Relaxed structures from a DFT study of interstitial H near the interface of SiO2 on Si0.75Ge0.25(001) strained to Si

They can include metastable forms and reference structures, such as a clean host or a free molecule. Learned potentials proposed many of the starting structures, and made any amorphous part.

A periodic cell (Ge20H7O69Si113, charge +1), relaxed in r2SCAN:
209
Lattice="10.8886 0 0 0 10.8886 0 0.5327 0.1803 30.2467" pbc="T T T"
O 2.801 8.212 0.139
O 8.312 2.724 0.239
Si 4.413 4.124 0.65
Si 1.644 7.116 0.586
Si 3.925 9.329 0.628
Si 1.286 1.297 0.712
Si 9.137 9.116 0.748
Si 7.245 1.578 0.773
Si 9.424 3.801 0.823
Si 7.448 7.392 0.758
Si 2.809 5.431 1.834
Si 5.574 8.218 1.936
Si 2.825 0.053 1.971
Si 8.314 5.539 1.969
Si 0.09 8.214 1.965
Si 5.681 2.778 2.067
Si 8.29 10.863 2.096
Si 0.042 2.633 2.159
Si 4.21 1.413 3.33
Si 1.498 4.087 3.309
Si 4.198 6.791 3.253
Si 1.465 9.567 3.34
Si 6.997 4.166 3.402
Si 9.696 6.818 3.375
Si 6.847 9.564 3.404
Si 9.613 1.3 3.51
Si 2.865 8.186 4.65
Si 2.869 2.774 4.705
Ge 5.526 5.462 4.74
Si 8.291 8.2 4.706
Ge 5.505 0.033 4.79
Si 8.309 2.77 4.778
Ge 0.138 5.423 4.756
Ge 0.12 10.839 4.833
Ge 1.515 1.409 6.146
Ge 1.532 6.848 6.126
Ge 6.939 6.854 6.141
Si 4.149 9.511 6.138
Ge 6.927 1.423 6.173
Si 4.184 4.092 6.151
Si 9.66 4.073 6.177
Si 9.604 9.493 6.183
Si 5.542 2.77 7.544
Si 8.297 5.443 7.515
Si 2.863 5.459 7.537
Si 5.538 8.205 7.525
Si 10.998 8.168 7.524
Si 2.839 10.886 7.527
Si 8.288 10.898 7.542
Si 11.011 2.737 7.554
Si 4.179 1.393 8.867
Si 9.633 1.381 8.913
Si 1.508 4.081 8.89
Si 6.943 4.096 8.894
Si 4.199 6.841 8.906
Si 9.645 6.805 8.875
Si 1.471 9.527 8.883
Si 6.91 9.547 8.89
Si 8.289 8.175 10.216
Si 2.874 2.75 10.268
Si 8.293 2.758 10.286
Ge 5.566 5.448 10.288
Ge 10.995 5.414 10.264
Si 2.843 8.212 10.269
Ge 5.518 10.922 10.265
Ge 10.988 10.87 10.293
Si 9.588 9.484 11.644
Ge 1.524 1.383 11.679
Ge 6.885 1.427 11.697
Si 4.212 4.076 11.692
Si 9.649 4.074 11.698
Ge 1.505 6.802 11.665
Ge 6.97 6.842 11.692
Si 4.157 9.58 11.677
Si 11.027 2.728 13.048
Si 10.931 8.112 13.001
Si 5.549 8.249 12.99
Si 8.218 10.839 12.985
Si 2.899 5.441 13.061
Si 8.328 5.44 13.091
Si 2.85 10.914 13.132
Si 5.529 2.787 13.159
Si 9.597 1.301 14.26
Si 1.408 9.441 14.311
Si 1.543 4.067 14.405
Si 4.254 6.9 14.357
Si 6.867 9.546 14.422
Si 6.973 4.137 14.496
Si 9.643 6.805 14.492
Si 4.175 1.425 14.561
Si 10.89 10.759 15.589
Si 8.359 2.659 15.716
Si 2.795 8.168 15.695
Ge 11.081 5.418 15.82
Ge 5.749 5.739 15.816
Si 8.273 8.24 15.784
Si 3.012 2.979 15.938
Ge 5.567 10.924 15.915
O 1.074 0.876 16.321
Si 10.075 3.618 16.985
Si 4.192 4.61 17.067
Si 1.812 6.583 17.113
Si 3.942 9.613 17.104
Si 9.408 9.768 17.096
Si 7.284 1.165 17.167
Si 0.81 2.01 17.445
O 2.315 2.632 17.449
Ge 6.914 7.2 17.446
O 3.025 5.618 17.655
O 8.359 10.911 17.669
H 3.021 10.528 17.835
O 5.003 3.977 18.337
H 9.673 3.975 18.359
O 1.114 7.235 18.441
O 9.984 8.983 18.431
O 6.786 2 18.492
Si 5.338 8.565 18.607
O 11.209 1.228 18.784
Si 6.31 3.424 19.088
O 7.548 4.484 19.102
Si 10.629 7.677 19.145
O 9.589 6.419 19.155
Si 8.004 6.04 19.268
O 5.935 9.856 19.465
O 4.801 7.525 19.789
Si 10.921 1.214 20.361
O 5.857 3.226 20.623
O 9.331 1.101 20.731
O 11.001 8.099 20.673
O 7.725 6.348 20.892
O 4.73 0.863 21.02
O 0.664 2.563 20.963
Si 5.638 10.427 20.951
O 0.689 10.738 20.964
O 3.268 2.984 21.277
Si 4.549 7.712 21.374
Si 4.752 2.415 21.474
Si 10.951 9.403 21.617
O 7.055 10.784 21.625
O 1.579 4.941 21.705
O 3.051 7.238 21.731
Si 1.784 3.317 21.841
O 4.853 9.254 21.77
Si 8.6 0.209 21.873
O 9.362 9.647 21.975
Si 7.01 6.119 22.298
O 5.572 6.799 22.272
Si 2.356 6.05 22.584
H 8.36 7.892 22.873
O 5.273 2.616 23.002
O 7.06 4.679 22.984
O 0.85 9.14 22.993
O 8.735 0.971 23.28
O 1.554 2.782 23.345
O 3.533 5.258 23.364
O 7.976 7.151 23.399
O 1.39 6.689 23.712
Si 6.242 3.557 23.885
H 2.007 3.198 24.086
Si 0.786 8.096 24.213
O 10.123 7.818 24.58
Si 8.107 1.229 24.738
O 7.264 2.615 24.695
O 5.375 4.411 24.943
Si 3.934 5.139 24.92
Si 8.708 7.293 25.031
O 7.166 10.839 25.138
O 2.762 4.212 25.55
O 1.497 8.696 25.498
O 4.031 6.599 25.59
O 8.682 5.837 25.689
O 9.345 1.414 25.751
O 7.952 8.423 25.86
O 5.444 8.834 25.939
Si 6.854 9.611 26.157
H 2.905 10.679 26.191
O 0.764 2.709 26.388
Si 4.548 7.682 26.684
Si 2.203 9.505 26.717
Si 10.168 2.239 26.869
Si 2.039 3.583 26.859
O 9.338 3.616 27.148
Si 8.964 5.188 27.192
O 3.281 8.444 27.339
O 3.119 2.633 27.582
O 5.28 4.178 27.656
O 6.921 10.211 27.652
O 1.633 4.81 27.813
O 10.194 6.049 27.823
O 5.424 6.858 27.77
O 1.079 9.985 27.772
O 5.375 1.472 27.964
O 7.604 5.38 28.016
O 10.351 1.218 28.113
Si 4.569 2.841 28.263
Si 6.025 5.459 28.341
Si 6.144 0.261 28.736
Si 0.564 5.568 28.761
Si 11.018 10.791 28.814
O 9.908 9.768 29.408
O 1.349 6.774 29.489
O 5.087 10.214 29.524
H 7.707 7.337 29.566
O 7.216 0.956 29.706
O 4.425 3.136 29.845
O 10.843 4.502 29.795
O 5.792 5.369 29.942
H 2.339 2.417 29.961
O 0.967 0.357 30.107

A periodic cell (Ge20H7O69Si113, net moment 1 μB), relaxed in r2SCAN:
209
Lattice="10.8886 0 0 0 10.8886 0 0.5327 0.1803 30.2467" pbc="T T T"
O 2.825 8.218 0.141
O 8.339 2.727 0.24
Si 1.671 7.126 0.611
Si 3.942 9.336 0.645
Si 1.301 1.306 0.729
Si 4.417 4.137 0.657
Si 7.264 1.587 0.777
Si 9.449 3.794 0.85
Si 7.467 7.397 0.777
Si 9.152 9.119 0.765
Si 2.824 5.436 1.856
Si 2.838 0.055 1.984
Si 8.335 5.539 1.979
Si 0.105 8.221 1.979
Si 5.589 8.224 1.95
Si 5.695 2.788 2.065
Si 8.301 10.867 2.105
Si 0.055 2.626 2.186
Si 4.226 1.423 3.333
Si 1.515 4.086 3.323
Si 4.213 6.799 3.268
Si 7.014 4.168 3.409
Si 9.711 6.823 3.385
Si 1.482 9.569 3.356
Si 6.863 9.567 3.416
Si 9.62 1.298 3.53
Si 2.886 2.777 4.711
Ge 5.54 5.462 4.749
Si 2.879 8.187 4.659
Si 8.307 8.203 4.708
Ge 5.514 0.033 4.795
Si 8.318 2.772 4.787
Ge 0.146 5.42 4.765
Ge 0.13 10.836 4.848
Ge 1.545 6.846 6.136
Si 4.16 9.511 6.147
Ge 1.532 1.412 6.157
Ge 6.938 1.424 6.183
Si 4.198 4.091 6.161
Si 9.669 4.069 6.188
Ge 6.958 6.858 6.152
Si 9.615 9.487 6.194
Si 8.308 5.436 7.524
Si 2.874 5.451 7.543
Si 5.545 8.204 7.53
Si 11.004 8.162 7.53
Si 2.85 10.879 7.534
Si 8.297 10.89 7.546
Si 11.017 2.734 7.56
Si 5.547 2.768 7.552
Si 4.186 1.39 8.873
Si 9.639 1.379 8.913
Si 1.519 4.074 8.895
Si 6.956 4.088 8.898
Si 4.205 6.84 8.908
Si 9.652 6.802 8.883
Si 1.482 9.518 8.884
Si 6.921 9.54 8.896
Si 8.295 8.167 10.216
Si 2.879 2.741 10.269
Si 8.302 2.75 10.284
Ge 5.568 5.437 10.284
Ge 11.001 5.404 10.266
Si 2.849 8.204 10.267
Ge 5.523 10.912 10.267
Ge 10.988 10.856 10.289
Si 9.591 9.47 11.647
Ge 1.526 1.372 11.677
Ge 6.897 1.419 11.702
Si 4.216 4.065 11.692
Si 9.655 4.062 11.7
Ge 1.516 6.794 11.671
Ge 6.975 6.833 11.693
Si 4.157 9.572 11.678
Si 11.027 2.717 13.044
Si 10.928 8.1 12.998
Si 5.545 8.236 12.984
Si 8.226 10.819 12.984
Si 2.906 5.42 13.062
Si 8.332 5.424 13.086
Si 2.85 10.898 13.127
Si 5.526 2.777 13.152
Si 9.602 1.285 14.255
Si 1.406 9.428 14.305
Si 1.551 4.048 14.403
Si 4.255 6.888 14.358
Si 6.871 9.522 14.415
Si 4.169 1.423 14.549
Si 6.975 4.121 14.488
Si 9.642 6.795 14.487
Si 10.884 10.739 15.583
Si 8.367 2.648 15.704
Si 2.785 8.15 15.69
Ge 11.083 5.403 15.81
Ge 5.75 5.718 15.814
Si 8.27 8.219 15.784
Si 3.015 2.967 15.939
Ge 5.573 10.922 15.888
O 1.072 0.85 16.326
Si 10.075 3.609 16.98
Si 7.291 1.154 17.145
Si 4.195 4.598 17.07
Si 1.806 6.564 17.115
Si 3.942 9.616 17.068
Si 9.404 9.749 17.091
Si 0.808 1.997 17.434
O 2.316 2.611 17.454
Ge 6.944 7.143 17.466
O 3.029 5.609 17.666
O 8.348 10.89 17.672
H 3.049 10.506 17.865
O 5.011 3.983 18.355
H 9.666 3.963 18.354
O 1.105 7.209 18.449
O 9.975 8.963 18.432
O 6.781 1.979 18.481
Si 5.34 8.527 18.527
O 11.208 1.219 18.78
Si 6.316 3.404 19.09
O 7.551 4.46 19.162
O 9.587 6.408 19.207
Si 10.624 7.666 19.159
Si 8.002 6.022 19.356
O 5.936 9.789 19.473
O 4.735 7.543 19.745
Si 10.914 1.223 20.351
O 5.842 3.129 20.609
O 9.321 1.144 20.722
O 11.032 8.123 20.667
O 0.643 2.579 20.949
Si 5.691 10.505 20.86
O 4.656 0.815 21.042
O 7.714 6.341 20.953
O 0.702 10.765 20.977
O 3.238 2.979 21.24
Si 4.506 7.551 21.31
Si 4.71 2.403 21.474
Si 10.944 9.421 21.617
O 7.047 10.831 21.607
O 1.552 4.944 21.69
O 2.999 7.246 21.735
O 4.785 9.25 21.741
Si 1.761 3.323 21.827
Si 8.618 0.241 21.872
O 9.372 9.703 21.927
O 5.538 6.765 22.221
Si 7.039 6.138 22.407
H 4.248 9.591 22.472
Si 2.29 6.048 22.602
O 6.956 4.586 22.865
O 5.199 2.555 23.008
O 0.845 9.148 22.997
O 8.718 0.991 23.282
O 1.565 2.778 23.33
O 3.487 5.271 23.357
O 7.724 6.995 23.592
O 1.326 6.693 23.706
Si 6.198 3.53 23.85
H 1.978 3.217 24.083
Si 0.669 8.087 24.208
O 10.014 7.811 24.485
Si 8.088 1.232 24.749
O 7.207 2.59 24.679
O 5.336 4.39 24.91
Si 3.914 5.143 24.912
Si 8.587 7.253 24.948
O 7.171 10.826 25.14
O 2.733 4.23 25.543
O 1.387 8.651 25.513
O 4.036 6.611 25.557
O 8.743 5.847 25.74
O 9.324 1.46 25.754
O 7.944 8.397 25.9
O 5.427 8.857 25.929
H 2.84 10.625 26.093
Si 6.872 9.588 26.166
O 0.759 2.714 26.394
Si 4.542 7.691 26.667
Si 2.147 9.474 26.688
Si 10.156 2.263 26.888
Si 2.031 3.594 26.867
O 9.352 3.64 27.199
Si 8.98 5.222 27.228
O 3.251 8.434 27.298
O 3.127 2.649 27.57
O 5.286 4.192 27.648
O 6.915 10.217 27.652
O 1.631 4.821 27.819
O 5.412 6.866 27.754
O 1.079 10 27.77
O 10.196 6.063 27.912
O 5.378 1.482 27.968
O 7.604 5.397 28.041
O 10.342 1.218 28.109
Si 4.576 2.855 28.263
Si 6.026 5.475 28.343
Si 6.152 0.271 28.741
Si 0.583 5.569 28.804
Si 11.021 10.802 28.822
O 9.922 9.777 29.422
O 1.388 6.772 29.512
O 5.099 10.228 29.538
H 7.717 7.345 29.586
O 7.23 0.973 29.701
O 4.43 3.154 29.842
O 10.905 4.485 29.841
O 5.773 5.393 29.939
H 2.357 2.438 29.991
O 0.986 0.382 30.096

A periodic cell (Ge20H7O69Si113, charge -1), relaxed in r2SCAN:
209
Lattice="10.8886 0 0 0 10.8886 0 0.5327 0.1803 30.2467" pbc="T T T"
O 2.796 8.204 0.131
O 8.31 2.72 0.236
Si 4.39 4.138 0.628
Si 1.631 7.114 0.568
Si 3.919 9.328 0.601
Si 1.267 1.298 0.689
Si 7.229 1.579 0.748
Si 7.446 7.395 0.739
Si 9.135 9.128 0.721
Si 9.424 3.794 0.816
Si 2.79 5.429 1.828
Si 2.811 0.049 1.948
Si 0.083 8.219 1.948
Si 5.567 8.214 1.918
Si 5.672 2.789 2.043
Si 8.309 5.539 1.953
Si 8.276 10.864 2.078
Si 10.918 2.619 2.159
Si 4.192 6.785 3.24
Si 4.204 1.412 3.306
Si 1.488 4.078 3.302
Si 1.463 9.562 3.329
Si 6.994 4.162 3.389
Si 9.693 6.816 3.359
Si 6.841 9.557 3.389
Si 9.601 1.287 3.504
Si 2.864 8.18 4.641
Si 2.867 2.766 4.694
Ge 0.132 5.419 4.746
Ge 5.523 5.456 4.73
Si 8.288 8.194 4.695
Ge 5.5 0.03 4.772
Si 8.305 2.764 4.771
Ge 0.115 10.829 4.825
Ge 1.514 1.399 6.137
Si 4.185 4.08 6.143
Ge 1.533 6.837 6.119
Ge 6.939 6.844 6.132
Si 4.152 9.505 6.129
Ge 6.926 1.412 6.165
Si 9.659 4.064 6.17
Si 9.605 9.48 6.178
Si 11.014 2.728 7.549
Si 5.544 2.758 7.54
Si 2.866 5.447 7.532
Si 8.299 5.433 7.511
Si 5.543 8.197 7.519
Si 11 8.156 7.522
Si 2.84 10.877 7.521
Si 8.29 10.887 7.537
Si 4.183 1.379 8.864
Si 9.64 1.369 8.909
Si 1.514 4.067 8.89
Si 6.948 4.084 8.892
Si 4.206 6.829 8.901
Si 9.65 6.789 8.875
Si 1.477 9.514 8.879
Si 6.919 9.533 8.89
Si 8.298 8.158 10.221
Si 2.886 2.738 10.27
Si 8.301 2.745 10.284
Ge 5.573 5.437 10.288
Ge 11.002 5.401 10.267
Si 2.852 8.197 10.268
Ge 5.521 10.904 10.263
Ge 10.998 10.858 10.292
Si 9.607 9.465 11.648
Ge 1.543 1.363 11.68
Ge 6.891 1.412 11.689
Si 4.222 4.067 11.699
Si 9.659 4.057 11.704
Ge 1.519 6.787 11.668
Ge 6.978 6.826 11.7
Si 4.17 9.554 11.684
Si 11.048 2.711 13.046
Si 10.955 8.096 13.015
Si 5.554 8.22 13.011
Si 8.216 10.814 12.97
Si 2.915 5.435 13.074
Si 8.337 5.423 13.099
Si 2.868 10.891 13.139
Si 5.546 2.774 13.159
Si 9.607 1.27 14.226
Si 1.451 9.405 14.336
Si 1.566 4.051 14.411
Si 4.269 6.874 14.403
Si 6.888 9.518 14.427
Si 6.982 4.124 14.51
Si 9.657 6.792 14.498
Si 4.204 1.403 14.561
Si 10.906 10.741 15.562
Si 8.396 2.637 15.686
Ge 11.099 5.405 15.823
Si 2.845 8.169 15.765
Si 8.285 8.215 15.798
Si 3.054 2.967 15.938
Ge 5.778 5.722 15.865
Ge 5.595 10.901 15.914
O 1.08 0.936 16.187
Si 10.087 3.604 16.985
Si 7.319 1.155 17.14
Si 4.219 4.583 17.122
Si 9.439 9.752 17.093
Si 1.815 6.567 17.15
Si 4.012 9.623 17.18
Si 0.831 1.984 17.403
O 2.338 2.599 17.423
Ge 6.932 7.193 17.48
O 3.008 5.566 17.649
O 8.393 10.904 17.636
H 3.044 10.578 17.787
H 9.624 3.962 18.336
O 6.806 2.034 18.395
O 4.999 3.957 18.398
O 10.008 8.938 18.394
O 1.085 7.173 18.47
O 0.356 1.102 18.665
Si 5.369 8.524 18.717
Si 6.318 3.382 19.143
O 7.523 4.479 19.155
O 9.554 6.385 19.162
Si 10.596 7.636 19.177
Si 7.964 6.036 19.369
O 4.721 7.317 19.63
O 6.066 9.622 19.677
Si 11.043 1.167 20.273
O 5.905 3.044 20.638
O 9.498 1.321 20.696
O 0.943 2.472 20.739
O 10.922 8.079 20.69
O 7.671 6.4 20.934
O 0.73 10.667 20.873
O 7.098 0.414 21.107
Si 4.35 7.612 21.207
Si 5.703 10.259 21.231
O 4.676 0.697 21.253
O 3.412 3.008 21.326
O 4.327 9.179 21.421
O 2.887 6.978 21.489
Si 4.824 2.256 21.551
Si 10.842 9.433 21.579
Si 8.56 0.409 21.675
Si 1.891 3.178 21.818
O 1.478 4.756 21.821
O 9.284 9.828 21.758
O 5.427 6.822 22.155
Si 6.909 6.237 22.366
Si 2.273 5.952 22.548
H 6.294 9.649 22.463
O 6.92 4.678 22.847
O 0.662 9.159 23
O 5.307 2.54 23.08
O 8.65 1.018 23.186
O 1.602 2.481 23.253
O 3.491 5.25 23.355
O 1.355 6.697 23.647
O 7.632 7.06 23.572
Si 6.249 3.591 23.85
H 1.961 2.899 24.04
Si 0.629 8.041 24.153
O 10.004 7.66 24.492
Si 8.091 1.281 24.656
O 7.315 2.707 24.696
O 5.37 4.423 24.937
Si 3.933 5.144 24.887
Si 8.519 7.26 24.902
O 7.154 10.915 25.147
O 1.323 8.611 25.488
O 2.772 4.221 25.557
O 4.026 6.608 25.561
O 9.361 1.444 25.666
O 8.589 5.86 25.745
O 7.958 8.459 25.854
O 5.431 8.879 25.93
H 2.773 10.622 26.017
Si 6.869 9.634 26.102
O 0.751 2.728 26.359
Si 4.535 7.71 26.627
Si 2.111 9.457 26.611
Si 10.141 2.259 26.807
Si 2.022 3.602 26.835
O 9.328 3.63 27.153
Si 8.911 5.204 27.186
O 3.236 8.455 27.259
O 3.072 2.645 27.607
O 6.909 10.226 27.627
O 5.231 4.199 27.66
O 5.397 6.884 27.747
O 1.067 9.984 27.742
O 1.599 4.823 27.798
O 10.136 6.044 27.884
O 5.345 1.485 27.963
O 10.324 1.223 28.057
O 7.572 5.346 28.081
Si 4.536 2.853 28.251
Si 5.987 5.486 28.32
Si 6.133 0.265 28.694
Si 0.534 5.565 28.752
Si 11.004 10.806 28.754
O 9.903 9.789 29.394
O 1.329 6.77 29.489
O 5.083 10.221 29.514
H 7.7 7.333 29.551
O 7.194 0.96 29.693
O 4.416 3.134 29.847
O 10.882 4.49 29.826
O 5.722 5.413 29.931
H 2.342 2.449 29.986
O 0.954 0.388 30.054

A periodic cell (Ge20H7O69Si113, charge +1), relaxed in HSE06:
209
Lattice="10.8886 0 0 0 10.8886 0 0.5327 0.1803 30.2467" pbc="T T T"
O 2.832 8.212 0.161
O 8.337 2.732 0.267
Si 1.675 7.119 0.608
Si 3.949 9.335 0.643
Si 1.302 1.29 0.726
Si 4.418 4.141 0.657
Si 7.263 1.588 0.78
Si 9.455 3.8 0.844
Si 7.474 7.398 0.785
Si 9.159 9.126 0.764
Si 2.833 5.444 1.862
Si 2.836 0.045 1.986
Si 8.338 5.541 1.983
Si 0.11 8.217 1.974
Si 5.597 8.223 1.951
Si 5.689 2.781 2.064
Si 8.305 10.87 2.105
Si 0.069 2.632 2.177
Si 4.224 1.415 3.333
Si 1.521 4.09 3.322
Si 4.221 6.8 3.269
Si 7.011 4.166 3.401
Si 9.716 6.823 3.383
Si 1.482 9.562 3.354
Si 6.867 9.569 3.413
Si 9.631 1.301 3.518
Si 2.89 2.776 4.713
Ge 5.547 5.463 4.747
Si 2.884 8.187 4.66
Si 8.311 8.204 4.709
Ge 5.52 0.037 4.793
Si 8.325 2.772 4.777
Ge 0.156 5.425 4.762
Ge 0.135 10.837 4.841
Ge 1.55 6.847 6.133
Ge 6.959 6.855 6.145
Si 4.166 9.514 6.143
Ge 1.532 1.41 6.15
Ge 6.945 1.425 6.174
Si 4.203 4.092 6.157
Si 9.675 4.073 6.177
Si 9.62 9.492 6.19
Si 5.56 2.771 7.545
Si 8.316 5.441 7.516
Si 2.882 5.457 7.54
Si 5.554 8.207 7.525
Si 11.014 8.167 7.527
Si 2.856 10.885 7.529
Si 8.304 10.898 7.543
Si 0.135 2.738 7.554
Si 4.196 1.394 8.864
Si 9.647 1.382 8.909
Si 1.524 4.08 8.887
Si 6.962 4.095 8.892
Si 4.215 6.844 8.904
Si 9.661 6.803 8.873
Si 1.488 9.525 8.88
Si 6.927 9.546 8.888
Si 8.304 8.172 10.208
Si 2.892 2.749 10.259
Si 8.309 2.756 10.283
Ge 5.582 5.448 10.279
Ge 11.012 5.414 10.261
Si 2.858 8.211 10.266
Ge 5.533 10.92 10.261
Ge 11.004 10.869 10.284
Si 9.604 9.48 11.632
Ge 1.543 1.378 11.667
Ge 6.9 1.424 11.695
Si 4.226 4.077 11.68
Si 9.665 4.072 11.692
Ge 1.522 6.802 11.665
Ge 6.983 6.841 11.685
Si 4.17 9.578 11.673
Si 11.047 2.724 13.031
Si 10.943 8.117 12.995
Si 5.557 8.243 12.982
Si 8.235 10.828 12.973
Si 5.537 2.789 13.146
Si 2.918 5.436 13.054
Si 8.341 5.438 13.078
Si 2.864 10.911 13.125
Si 9.621 1.292 14.234
Si 1.423 9.442 14.309
Si 1.563 4.057 14.389
Si 4.265 6.896 14.356
Si 6.881 9.533 14.407
Si 4.183 1.43 14.548
Si 6.983 4.135 14.477
Si 9.652 6.806 14.475
Si 10.898 10.758 15.58
Si 8.381 2.654 15.669
Si 2.801 8.16 15.693
Ge 11.095 5.413 15.784
Ge 5.761 5.729 15.814
Si 8.276 8.224 15.776
Si 3.019 2.976 15.936
Ge 5.588 10.928 15.882
O 1.061 0.878 16.329
Si 10.07 3.628 16.953
Si 7.31 1.172 17.123
Si 4.201 4.605 17.074
Si 1.807 6.569 17.105
Si 3.961 9.625 17.069
Si 9.41 9.758 17.075
Si 0.803 2.022 17.441
O 2.309 2.635 17.436
Ge 6.938 7.169 17.455
O 3.027 5.614 17.644
O 8.368 10.91 17.635
H 3.052 10.533 17.819
H 9.617 4.019 18.301
O 6.814 2.034 18.423
O 5.019 4.005 18.356
O 1.076 7.187 18.428
O 9.979 8.959 18.4
Si 5.355 8.567 18.558
O 11.211 1.259 18.788
Si 6.313 3.409 19.098
O 7.53 4.489 19.212
Si 10.621 7.68 19.158
O 9.562 6.44 19.259
Si 7.98 6.05 19.356
O 5.943 9.822 19.465
O 4.75 7.525 19.726
Si 10.927 1.246 20.363
O 5.831 3.075 20.596
O 11.063 8.155 20.644
O 9.341 1.178 20.736
O 0.666 2.604 20.951
O 7.635 6.405 20.954
Si 5.676 10.389 20.952
O 0.716 10.789 20.977
O 4.657 0.744 21.051
O 3.268 2.946 21.278
Si 4.503 7.707 21.287
Si 4.726 2.306 21.468
Si 10.954 9.446 21.606
O 7.063 10.866 21.582
O 3.024 7.251 21.707
O 1.62 4.92 21.764
O 4.992 9.147 21.79
Si 8.617 0.249 21.854
Si 1.796 3.288 21.853
O 9.379 9.713 21.882
O 5.42 6.569 22.202
Si 7.064 6.09 22.411
Si 2.307 6.097 22.597
H 4.726 6 22.746
O 6.962 4.552 22.861
O 5.229 2.512 22.998
O 0.816 9.147 23
O 8.746 0.964 23.285
O 1.57 2.732 23.343
O 3.611 5.415 23.369
O 7.64 6.98 23.611
O 1.369 6.712 23.725
Si 6.214 3.469 23.843
H 1.973 3.15 24.107
Si 0.642 8.088 24.199
O 9.986 7.74 24.404
Si 8.117 1.21 24.742
O 7.239 2.573 24.679
O 5.341 4.346 24.887
Si 8.567 7.246 24.94
Si 3.949 5.136 24.966
O 7.193 10.825 25.158
O 2.718 4.25 25.505
O 1.285 8.637 25.547
O 4.103 6.579 25.622
O 8.723 5.848 25.74
O 9.346 1.453 25.751
O 7.96 8.406 25.888
O 5.448 8.851 25.98
H 2.798 10.601 26.041
Si 6.886 9.594 26.176
O 0.764 2.725 26.389
Si 4.556 7.704 26.712
Si 2.115 9.465 26.669
Si 2.03 3.609 26.847
Si 10.163 2.264 26.881
O 9.354 3.64 27.19
Si 8.978 5.22 27.222
O 3.227 8.427 27.273
O 3.147 2.683 27.537
O 5.297 4.215 27.656
O 6.923 10.233 27.661
O 1.633 4.83 27.803
O 5.406 6.888 27.823
O 1.091 10.008 27.788
O 10.198 6.056 27.904
O 5.376 1.499 27.992
O 7.61 5.409 28.045
O 10.356 1.225 28.107
Si 4.58 2.878 28.26
Si 6.038 5.489 28.364
Si 6.155 0.281 28.745
Si 0.584 5.568 28.792
Si 11.02 10.805 28.821
O 9.921 9.78 29.426
O 1.394 6.757 29.517
O 5.108 10.235 29.548
H 7.733 7.341 29.595
O 7.228 0.978 29.713
O 4.404 3.188 29.833
O 10.906 4.49 29.837
H 2.387 2.395 29.981
O 5.803 5.383 29.961
O 0.961 0.38 30.115
